Relaxed crystal structures

Cd2AsI (Pna21), relaxed in r2SCAN+rVV10:
{"group": "Pna2_1", "cell": {"a": 7.93, "b": 8.997, "c": 7.444}, "sites": [["Cd", "4a", 0.044, 0.0804, 0], ["Cd", "4a", 0.0814, 0.6581, 0.0844], ["As", "4a", 0.1088, 0.1248, 0.6696], ["I", "4a", 0.0968, 0.629, 0.6712]]}
